Relaxed structures from a DFT study of Al-Ta divacancy in Al3Ta (I4/mmm)

They can include metastable forms and reference structures, such as a clean host or a free molecule. Learned potentials proposed many of the starting structures, and made any amorphous part.

A periodic cell (Al80Ta26), relaxed in r2SCAN:
106
Lattice="-11.5058 0 0 0 11.5058 0 5.7529 -5.7529 -12.7565" pbc="T T T"
Ta 1.916 -1.915 -12.752
Ta 5.751 1.919 -12.752
Ta -5.75 -5.745 -12.745
Al -3.835 -3.835 -12.746
Ta -5.754 -1.916 -12.745
Ta -1.925 -1.92 -12.745
Al -5.755 -3.83 -10.618
Al -1.916 -3.83 -10.619
Al 1.912 -3.829 -10.63
Al -3.84 -1.915 -10.618
Al -0.003 -1.915 -10.63
Al 3.838 -1.913 -10.632
Al -5.757 -0.002 -10.632
Al -1.914 -0.004 -10.63
Al 1.913 -0.001 -10.642
Al -3.841 1.924 -10.63
Al -0.002 1.923 -10.643
Al 3.837 1.923 -10.642
Al -5.756 3.838 -10.63
Al -1.915 3.84 -10.629
Al 1.913 3.837 -10.643
Al 3.839 5.749 -10.63
Al -3.84 5.752 -10.619
Al -0.004 5.75 -10.629
Ta -7.669 -3.829 -8.494
Ta -0.002 -3.834 -8.508
Al -1.92 -1.914 -8.463
Al 1.913 -1.916 -8.491
Ta -7.666 -0.004 -8.498
Ta -3.842 -0.001 -8.494
Ta 0.003 0.008 -8.516
Al -5.754 1.922 -8.491
Al -1.921 1.919 -8.502
Al 1.918 1.918 -8.514
Ta -3.837 3.838 -8.508
Ta -0.001 3.837 -8.515
Ta 3.828 3.833 -8.516
Al -5.756 5.755 -8.464
Al -1.927 5.763 -8.464
Al 1.917 5.756 -8.502
Ta -3.845 7.68 -8.462
Al -5.75 -1.92 -8.397
Al -7.691 -1.924 -6.386
Al 0.002 -1.916 -6.381
Al -5.746 0.02 -6.385
Al -1.915 0.015 -6.368
Al 1.921 0.009 -6.372
Al -7.679 1.915 -6.372
Al -3.828 1.919 -6.367
Al 0 1.92 -6.382
Al -5.754 3.833 -6.38
Al -1.924 3.839 -6.372
Al 1.916 3.835 -6.382
Al -7.686 5.75 -6.368
Al -0.003 5.76 -6.372
Al 1.917 7.664 -6.367
Al -3.805 -1.931 -6.335
Al -3.839 5.779 -6.3
Al -5.739 7.641 -6.335
Al -1.943 7.675 -6.3
Ta -1.864 -1.864 -4.252
Al -7.573 -0.097 -4.252
Al -3.922 -0.125 -4.252
Al 0.009 0.011 -4.252
Ta -9.574 1.904 -4.252
Ta -5.75 1.901 -4.252
Ta -1.929 1.914 -4.252
Al -7.681 3.827 -4.252
Al 0.005 3.831 -4.252
Al -3.838 3.856 -4.253
Ta -5.806 5.7 -4.252
Ta -1.891 5.727 -4.252
Ta -9.584 5.765 -4.252
Al -0.02 7.673 -4.252
Al -7.545 7.758 -4.252
Ta -9.571 9.586 -4.252
Al -3.839 5.779 -2.204
Al -5.739 7.641 -2.169
Al -1.943 7.675 -2.204
Al -3.805 9.575 -2.169
Al -9.585 0.009 -2.132
Al -5.746 0.02 -2.119
Al -1.915 0.015 -2.136
Al -7.679 1.915 -2.132
Al -3.828 1.919 -2.137
Al 0 1.919 -2.123
Al -9.589 3.835 -2.122
Al -5.753 3.833 -2.124
Al -1.924 3.839 -2.133
Al -7.685 5.751 -2.136
Al -0.004 5.76 -2.133
Al -9.589 7.664 -2.137
Al -7.691 9.582 -2.119
Al 0.003 9.589 -2.124
Al -5.75 9.586 -0.108
Ta -3.841 -0.001 -0.01
Al -5.754 1.922 -0.013
Al -1.921 1.919 -0.003
Al -9.589 5.756 -0.003
Al -5.756 5.755 -0.041
Al -1.927 5.763 -0.04
Ta -7.669 7.677 -0.01
Ta -3.845 7.68 -0.043
Al -9.592 9.59 -0.013
Al -1.92 9.591 -0.041
Ta -7.666 11.501 -0.006

A periodic cell (Al80Ta26), relaxed in r2SCAN:
106
Lattice="-11.5058 0 0 0 11.5058 0 5.7529 -5.7529 -12.7565" pbc="T T T"
Al 0.002 -3.835 -12.751
Al 3.831 -3.835 -12.751
Al -3.836 0.003 -12.751
Al -3.837 3.833 -12.751
Ta -5.749 -5.747 -12.744
Ta -1.924 -5.747 -12.744
Al -3.837 -3.835 -12.686
Ta -5.749 -1.923 -12.744
Ta -1.924 -1.923 -12.744
Al -5.778 -3.835 -10.637
Al -1.895 -3.835 -10.637
Al 1.916 -3.835 -10.641
Al -3.836 -1.894 -10.637
Al -0.002 -1.908 -10.623
Al 3.835 -1.908 -10.623
Al -5.764 -0.001 -10.623
Al -1.909 -0.001 -10.623
Al 1.916 -0.002 -10.636
Al -3.837 1.918 -10.641
Al -0.003 1.918 -10.636
Al 3.836 1.918 -10.636
Al -5.764 3.837 -10.622
Al -1.909 3.837 -10.622
Al 1.916 3.838 -10.636
Al -3.837 5.73 -10.637
Al -0.002 5.744 -10.622
Al 3.835 5.744 -10.623
Ta -7.664 -3.835 -8.506
Ta -0.008 -3.835 -8.506
Al -5.655 -2.016 -8.465
Al -2.018 -2.016 -8.465
Al 1.917 -1.913 -8.5
Ta -7.662 -0.009 -8.508
Ta -3.837 -0.007 -8.506
Ta -0.011 -0.009 -8.508
Al -5.758 1.918 -8.5
Al -1.915 1.918 -8.501
Al 1.916 1.918 -8.51
Ta -7.662 3.845 -8.508
Ta -3.836 3.843 -8.506
Ta -0.011 3.845 -8.508
Al 1.916 5.749 -8.501
Al -5.655 5.852 -8.465
Al -2.017 5.852 -8.465
Al -7.667 -1.915 -6.383
Al -0.006 -1.915 -6.383
Al -5.757 -0.004 -6.383
Al -1.916 -0.004 -6.383
Al 1.917 -0.003 -6.38
Al -7.668 1.918 -6.38
Al -3.836 1.918 -6.365
Al -0.005 1.918 -6.38
Al -5.756 3.84 -6.383
Al -1.916 3.84 -6.383
Al 1.917 3.839 -6.38
Al -7.667 5.751 -6.383
Al -0.006 5.751 -6.383
Al 1.917 7.671 -6.365
Al -3.836 -1.92 -6.297
Al -3.836 5.756 -6.297
Al -5.752 7.671 -6.297
Al -1.921 7.671 -6.297
Ta -5.772 -1.899 -4.264
Ta -1.901 -1.899 -4.264
Al -7.668 -0.004 -4.254
Al -3.836 -0.024 -4.262
Al -0.005 -0.004 -4.254
Ta 1.917 1.918 -4.251
Al -7.668 3.84 -4.254
Al -0.005 3.84 -4.254
Al -3.836 3.86 -4.262
Ta -5.772 5.735 -4.264
Ta -1.901 5.735 -4.264
Al -7.648 7.671 -4.262
Al -0.025 7.671 -4.262
Ta -5.751 1.918 -4.247
Ta -1.922 1.918 -4.247
Ta 1.917 5.756 -4.247
Ta 1.917 9.586 -4.248
Al -3.836 5.783 -2.184
Al -5.724 7.671 -2.184
Al -1.949 7.671 -2.184
Al -3.836 9.559 -2.184
Al -9.589 0.002 -2.127
Al -5.746 0.001 -2.133
Al -1.926 0.001 -2.133
Al -7.674 1.918 -2.127
Al -3.836 1.918 -2.13
Al 0.001 1.918 -2.127
Al -9.589 3.834 -2.127
Al -5.746 3.835 -2.133
Al -1.926 3.835 -2.133
Al -7.672 5.761 -2.133
Al -0.001 5.761 -2.133
Al -9.589 7.671 -2.13
Al -7.672 9.581 -2.132
Al -0.001 9.581 -2.133
Ta -3.836 -0.002 -0.007
Ta -3.837 3.838 -0.007
Al -5.752 5.755 -0.032
Al -1.921 5.755 -0.032
Ta -7.67 7.671 -0.007
Ta -3.837 7.671 -0.019
Ta -0.003 7.671 -0.007
Al -5.752 9.586 -0.032
Al -1.921 9.586 -0.032

A periodic cell (Al80Ta26), relaxed in r2SCAN:
106
Lattice="-11.5058 0 0 0 11.5058 0 5.7529 -5.7529 -12.7565" pbc="T T T"
Ta -1.925 -5.748 -12.753
Ta -1.925 -1.921 -12.753
Ta -5.753 1.918 -12.753
Ta 1.916 1.918 -12.752
Ta -5.745 -5.746 -12.744
Al -3.833 -3.835 -12.684
Al 0.003 -3.835 -12.749
Al 3.834 -3.835 -12.749
Ta -5.745 -1.924 -12.744
Al -3.836 0.003 -12.748
Al -3.836 3.833 -12.748
Al -5.774 -3.835 -10.639
Al -1.877 -3.835 -10.645
Al 1.924 -3.835 -10.644
Al -3.825 -1.901 -10.637
Al 0.006 -1.912 -10.626
Al 3.84 -1.908 -10.619
Al -5.754 -0.002 -10.615
Al -1.906 -0.01 -10.615
Al 1.919 0 -10.628
Al -3.828 1.918 -10.637
Al -0.006 1.918 -10.628
Al 3.842 1.918 -10.624
Al -5.754 3.838 -10.615
Al -1.906 3.846 -10.615
Al 1.919 3.835 -10.628
Al -3.825 5.736 -10.637
Al 0.006 5.747 -10.626
Al 3.84 5.744 -10.619
Ta 0.057 -3.835 -8.577
Ta -7.652 -3.835 -8.507
Al -5.65 -2.014 -8.484
Al 1.924 -1.908 -8.495
Ta -7.656 -0.009 -8.501
Ta -3.821 -0.025 -8.502
Ta -0.016 -0.013 -8.511
Al -5.744 1.918 -8.49
Al -1.914 1.918 -8.498
Al 1.914 1.918 -8.492
Ta -7.656 3.845 -8.501
Ta -0.016 3.849 -8.511
Ta -3.821 3.861 -8.502
Al 1.923 5.744 -8.495
Al -5.65 5.85 -8.484
Al -1.994 -2.091 -8.425
Al -1.994 5.927 -8.425
Al -0.121 -2.031 -6.408
Al -7.672 -1.916 -6.384
Al -5.746 -0.017 -6.382
Al -1.905 -0.022 -6.387
Al 1.879 -0.039 -6.382
Al -7.681 1.918 -6.378
Al -3.826 1.918 -6.366
Al -0.007 1.918 -6.386
Al -5.746 3.852 -6.382
Al -1.905 3.858 -6.387
Al 1.879 3.875 -6.382
Al -7.672 5.752 -6.384
Al -0.121 5.867 -6.408
Al -5.763 7.671 -6.359
Al 1.895 7.671 -6.384
Al -3.787 -1.931 -6.338
Al -3.787 5.766 -6.338
Al -3.774 7.671 -4.407
Al -7.677 -0.009 -4.264
Al -3.845 0.007 -4.259
Al -0.003 -0.004 -4.271
Ta 1.913 1.918 -4.255
Al -7.677 3.845 -4.264
Al -3.845 3.829 -4.259
Al -0.003 3.84 -4.271
Ta -5.753 5.763 -4.251
Al -7.68 7.671 -4.271
Al -0.068 7.671 -4.323
Ta -5.753 9.578 -4.251
Ta -1.931 -1.882 -4.224
Ta -5.764 1.918 -4.249
Ta -1.916 1.918 -4.249
Ta -1.931 5.718 -4.224
Ta 1.903 5.763 -4.249
Ta 1.903 9.578 -4.249
Al -9.594 -0.001 -2.131
Al -5.753 0.001 -2.128
Al -1.923 0.002 -2.127
Al -7.679 1.918 -2.132
Al -3.837 1.918 -2.127
Al 0.003 1.918 -2.13
Al -9.594 3.837 -2.131
Al -5.753 3.834 -2.128
Al -1.924 3.834 -2.127
Al -7.679 5.763 -2.13
Al -3.833 5.76 -2.132
Al -0.007 5.761 -2.133
Al -9.604 7.671 -2.135
Al -5.745 7.671 -2.129
Al -1.929 7.671 -2.138
Al -7.679 9.579 -2.13
Al -3.833 9.582 -2.132
Al -0.007 9.58 -2.133
Ta -3.833 -0.003 -0.007
Ta -3.833 3.839 -0.007
Al -5.756 5.753 -0.001
Al -1.915 5.754 -0.005
Ta -7.672 7.671 -0.004
Al -5.756 9.589 -0.001
Al -1.914 9.588 -0.005

A periodic cell (Al80Ta26), relaxed in r2SCAN:
106
Lattice="-11.5058 0 0 0 11.5058 0 5.7529 -5.7529 -12.7565" pbc="T T T"
Al -3.835 -3.835 -12.747
Ta -5.754 -1.916 -12.75
Ta -1.925 -1.924 -12.735
Ta -5.745 5.761 -12.735
Ta -1.916 5.752 -12.75
Al -5.751 -3.833 -10.618
Al -1.919 -3.836 -10.618
Al 1.918 -3.835 -10.631
Al -3.837 -1.919 -10.618
Al -0.003 -1.914 -10.631
Al 3.838 -1.914 -10.631
Al -5.756 -0.002 -10.631
Al -1.914 -0.003 -10.631
Al 1.919 0.002 -10.644
Al -3.835 1.918 -10.631
Al 0.002 1.92 -10.644
Al 3.834 1.917 -10.644
Al -5.756 3.839 -10.631
Al -1.915 3.839 -10.631
Al 1.916 3.834 -10.644
Al -3.833 5.755 -10.618
Al -0.002 5.751 -10.631
Al 3.839 5.75 -10.631
Ta -7.661 -3.828 -8.491
Al -1.912 -1.911 -8.471
Al 1.914 -1.919 -8.493
Ta -3.841 -0.009 -8.491
Ta 0.008 0.008 -8.527
Ta 3.837 -0.001 -8.512
Al -5.751 1.922 -8.493
Al -1.919 1.914 -8.493
Al 1.918 1.918 -8.515
Ta -3.828 3.845 -8.491
Ta -0.001 3.837 -8.512
Ta 3.828 3.829 -8.527
Al -5.758 5.748 -8.472
Al 1.922 5.755 -8.493
Ta -3.835 7.671 -8.465
Ta -0.009 7.665 -8.491
Al -5.753 -1.917 -8.437
Al -1.917 5.753 -8.436
Al -7.698 -1.906 -6.388
Al 0.02 -1.904 -6.385
Al -5.763 0.029 -6.388
Al -1.904 0.02 -6.385
Al 1.92 0.015 -6.377
Al -7.684 1.916 -6.377
Al -3.835 1.918 -6.357
Al 0.014 1.92 -6.377
Al -5.766 3.817 -6.385
Al -1.906 3.808 -6.388
Al 1.916 3.822 -6.377
Al -7.69 5.741 -6.385
Al 0.028 5.743 -6.388
Al 1.918 7.671 -6.357
Al -3.831 -1.907 -6.345
Al -3.839 5.744 -6.345
Al -5.763 7.667 -6.345
Al -1.907 7.675 -6.345
Ta -1.846 -1.845 -4.253
Al -7.591 -0.078 -4.253
Al -3.916 -0.086 -4.252
Al 0.028 0.028 -4.253
Ta -5.746 1.905 -4.253
Ta -1.925 1.931 -4.253
Ta 1.918 1.918 -4.253
Al -7.698 3.808 -4.252
Al -3.755 3.922 -4.253
Al -0.079 3.914 -4.253
Ta -5.824 5.682 -4.253
Ta 1.905 5.76 -4.253
Al -0.086 7.591 -4.252
Ta -3.836 7.672 -4.253
Al -7.584 7.752 -4.253
Ta -9.575 9.582 -4.253
Al -3.839 5.744 -2.161
Al -5.763 7.667 -2.16
Al -1.908 7.675 -2.161
Al -3.831 9.599 -2.16
Al -9.586 0.014 -2.128
Al -5.764 0.029 -2.117
Al -1.904 0.02 -2.12
Al -7.684 1.916 -2.128
Al -3.835 1.918 -2.148
Al 0.014 1.92 -2.128
Al -9.59 3.822 -2.128
Al -5.765 3.817 -2.12
Al -1.907 3.808 -2.118
Al -7.69 5.741 -2.12
Al 0.028 5.743 -2.118
Al -9.588 7.671 -2.148
Al -7.698 9.6 -2.117
Al 0.019 9.602 -2.12
Al -1.917 5.753 -0.069
Al -5.753 9.589 -0.068
Al -5.751 1.922 -0.013
Al -1.919 1.914 -0.012
Ta -3.829 3.845 -0.015
Al -5.758 5.748 -0.034
Al -9.584 5.755 -0.013
Ta -7.661 7.678 -0.015
Ta -3.835 7.671 -0.04
Ta -0.009 7.664 -0.015
Al -9.592 9.587 -0.013
Al -1.912 9.594 -0.034
Ta -3.842 11.497 -0.015

A periodic cell (Al80Ta26), relaxed in r2SCAN:
106
Lattice="-11.5058 0 0 0 11.5058 0 5.7529 -5.7529 -12.7565" pbc="T T T"
Ta -5.753 -1.919 -12.751
Ta -1.927 -5.747 -12.743
Al -3.84 -3.834 -12.695
Al -0.003 -3.836 -12.736
Ta -1.924 -1.92 -12.743
Al -3.839 0.006 -12.744
Al -5.772 -3.831 -10.639
Al -1.906 -3.836 -10.635
Al 1.924 -3.832 -10.624
Al -3.833 -1.885 -10.629
Al -0.015 -1.901 -10.615
Al 3.836 -1.908 -10.619
Al -5.77 0.003 -10.629
Al -1.915 0.007 -10.624
Al 1.922 -0.007 -10.633
Al -3.84 1.92 -10.646
Al -0.001 1.921 -10.633
Al 3.829 1.921 -10.635
Al -5.768 3.831 -10.627
Al -1.916 3.827 -10.62
Al 1.922 3.839 -10.632
Al -3.832 5.722 -10.633
Al -0.023 5.732 -10.62
Al 3.837 5.742 -10.621
Al -5.666 -1.981 -8.498
Al 1.921 -1.913 -8.477
Ta -3.853 0.028 -8.517
Ta -0.006 -0.001 -8.504
Ta 3.839 -0.003 -8.514
Al -5.767 1.915 -8.511
Al -1.911 1.919 -8.5
Al 1.916 1.916 -8.505
Ta -7.664 3.841 -8.51
Ta -3.853 3.81 -8.519
Ta 0.001 3.837 -8.517
Al 1.928 5.741 -8.491
Al -5.663 5.819 -8.508
Ta -7.644 7.668 -8.501
Ta -0.021 7.653 -8.477
Al -2.012 -1.968 -8.416
Al -2.032 5.818 -8.447
Al -7.659 -1.907 -6.396
Al -3.852 -1.902 -6.378
Al 0.029 -1.917 -6.382
Al -5.755 0.001 -6.378
Al -1.919 -0.012 -6.402
Al 1.92 0.003 -6.37
Al -7.668 1.914 -6.378
Al -3.847 1.905 -6.36
Al 0.009 1.904 -6.374
Al -5.757 3.831 -6.386
Al -1.914 3.816 -6.413
Al 1.924 3.828 -6.378
Al -7.658 5.743 -6.382
Al -3.837 5.723 -6.374
Al 0.024 5.728 -6.378
Al -5.741 7.671 -6.354
Ta -1.932 7.683 -6.378
Al 1.935 7.667 -6.343
Al -3.773 -0.088 -4.258
Ta -1.915 1.89 -4.255
Al -7.67 3.836 -4.251
Al -3.841 3.831 -4.279
Al 0.011 3.824 -4.265
Ta -5.752 5.758 -4.252
Ta -1.9 5.774 -4.28
Al -7.673 7.663 -4.256
Al -3.785 7.765 -4.34
Al -0.066 7.785 -4.309
Ta -9.564 -1.901 -4.237
Ta -5.782 -1.901 -4.239
Al -0.067 -0.091 -4.249
Al -7.669 0.013 -4.245
Ta -5.75 1.913 -4.242
Ta 1.911 1.911 -4.247
Ta -9.591 5.751 -4.239
Al -9.585 0.015 -2.129
Al -5.757 0.016 -2.127
Al -1.922 0.019 -2.118
Al -7.675 1.923 -2.121
Al -3.846 1.917 -2.137
Al 0.01 1.915 -2.135
Al -9.593 3.831 -2.124
Al -5.747 3.83 -2.123
Al -1.922 3.828 -2.132
Al -7.675 5.753 -2.123
Al -3.853 5.768 -2.141
Al 0.02 5.775 -2.137
Al -9.581 7.668 -2.136
Al -5.761 7.668 -2.132
Al -1.918 7.659 -2.121
Al -7.674 9.592 -2.111
Al -3.868 9.585 -2.128
Al 0.03 9.584 -2.123
Al -1.919 9.592 -0.06
Ta -3.835 -0.001 -0.005
Ta 0 0 0
Al -1.919 1.919 0
Ta -3.835 3.834 0
Al -5.753 5.753 0
Al -1.918 5.755 -0.02
Ta -7.669 7.668 0
Ta -3.833 7.676 -0.013
Ta -0.007 7.679 -0.013
Al -9.585 9.584 0
Al -5.76 9.591 -0.012

A periodic cell (Al80Ta26), relaxed in r2SCAN:
106
Lattice="-11.5058 0 0 0 11.5058 0 5.7529 -5.7529 -12.7565" pbc="T T T"
Al 3.835 -3.832 -12.752
Al 3.845 0.01 -12.753
Ta -5.737 1.912 -12.755
Ta -5.72 -5.728 -12.721
Ta -1.927 -5.736 -12.74
Al -3.827 -0.053 -12.69
Al -3.828 3.83 -12.748
Al -0.002 3.838 -12.749
Al 3.857 3.84 -12.746
Al -3.821 -3.758 -12.635
Al -1.888 -3.755 -10.653
Al 1.923 -3.822 -10.641
Al -5.722 -3.749 -10.625
Al 0.008 -1.889 -10.637
Al 3.848 -1.892 -10.626
Al -5.643 -0.1 -10.61
Al -2.007 -0.107 -10.612
Al 1.927 0.012 -10.633
Al -3.822 1.901 -10.626
Al -0.026 1.89 -10.638
Al 3.878 1.891 -10.631
Al -5.746 3.833 -10.621
Al -1.901 3.834 -10.626
Al 1.927 3.83 -10.637
Al -3.817 5.747 -10.61
Al -0.002 5.766 -10.632
Al 3.859 5.77 -10.62
Ta 0.044 -3.818 -8.563
Ta -7.667 -3.817 -8.503
Al -3.761 -3.764 -8.504
Al -5.724 -1.886 -8.539
Al -1.894 -1.892 -8.506
Al 1.924 -1.894 -8.496
Ta -7.673 0.014 -8.494
Ta 0.016 0.017 -8.505
Al -5.753 1.924 -8.503
Al -1.895 1.924 -8.514
Al 1.925 1.925 -8.505
Ta -3.818 3.84 -8.506
Ta 0.013 3.833 -8.515
Ta 3.834 3.836 -8.505
Al -5.743 5.764 -8.505
Al -1.885 5.781 -8.469
Al 1.923 5.754 -8.507
Ta -3.819 0.046 -8.446
Al -0.109 -2.005 -6.397
Al -7.672 -1.9 -6.383
Al -3.756 -1.887 -6.356
Al -5.741 -0.001 -6.377
Al -1.89 0.009 -6.373
Al 1.889 -0.025 -6.371
Al -7.677 1.928 -6.373
Al -3.823 1.924 -6.368
Al 0.011 1.928 -6.377
Al -1.893 3.849 -6.383
Al -5.736 3.86 -6.389
Al 1.89 3.879 -6.379
Al -7.674 5.761 -6.389
Al -3.75 5.784 -6.384
Al -0.1 5.863 -6.398
Al -5.76 7.689 -6.399
Al 1.9 7.686 -6.383
Al -3.759 7.686 -4.375
Ta -5.736 -1.926 -4.27
Al -7.669 -0.001 -4.261
Al 0.011 0.009 -4.254
Ta -9.581 1.926 -4.25
Al -3.833 3.836 -4.257
Al 0.009 3.846 -4.256
Al -7.667 3.858 -4.263
Ta -5.73 5.786 -4.288
Ta 1.911 5.77 -4.254
Al -7.677 7.679 -4.262
Al -0.055 7.68 -4.32
Ta -1.918 -1.868 -4.22
Al -3.834 0.02 -4.246
Ta -5.756 1.928 -4.247
Ta -1.904 1.927 -4.243
Ta -1.923 5.728 -4.235
Ta 1.911 9.588 -4.242
Al -9.582 0.017 -2.117
Al -5.746 0.008 -2.126
Al -1.91 0.01 -2.118
Al -7.672 1.932 -2.126
Al -3.827 1.927 -2.126
Al 0.016 1.933 -2.116
Al -9.582 3.841 -2.121
Al -5.744 3.844 -2.135
Al -1.912 3.842 -2.126
Al -7.671 5.764 -2.129
Al -3.821 5.77 -2.137
Al 0.004 5.758 -2.126
Al -9.595 7.665 -2.126
Al -5.737 7.677 -2.136
Al -1.913 7.677 -2.132
Al -7.677 9.583 -2.126
Al -3.822 9.588 -2.127
Al 0.01 9.589 -2.124
Ta -3.826 -0.002 -0.005
Al -5.734 1.92 -0.006
Ta -7.623 3.836 -0.033
Ta -0.026 3.831 -0.017
Ta -3.827 3.85 -0.009
Al -5.745 5.764 0.001
Ta -7.671 7.665 -0.011
Ta -3.827 7.679 -0.002
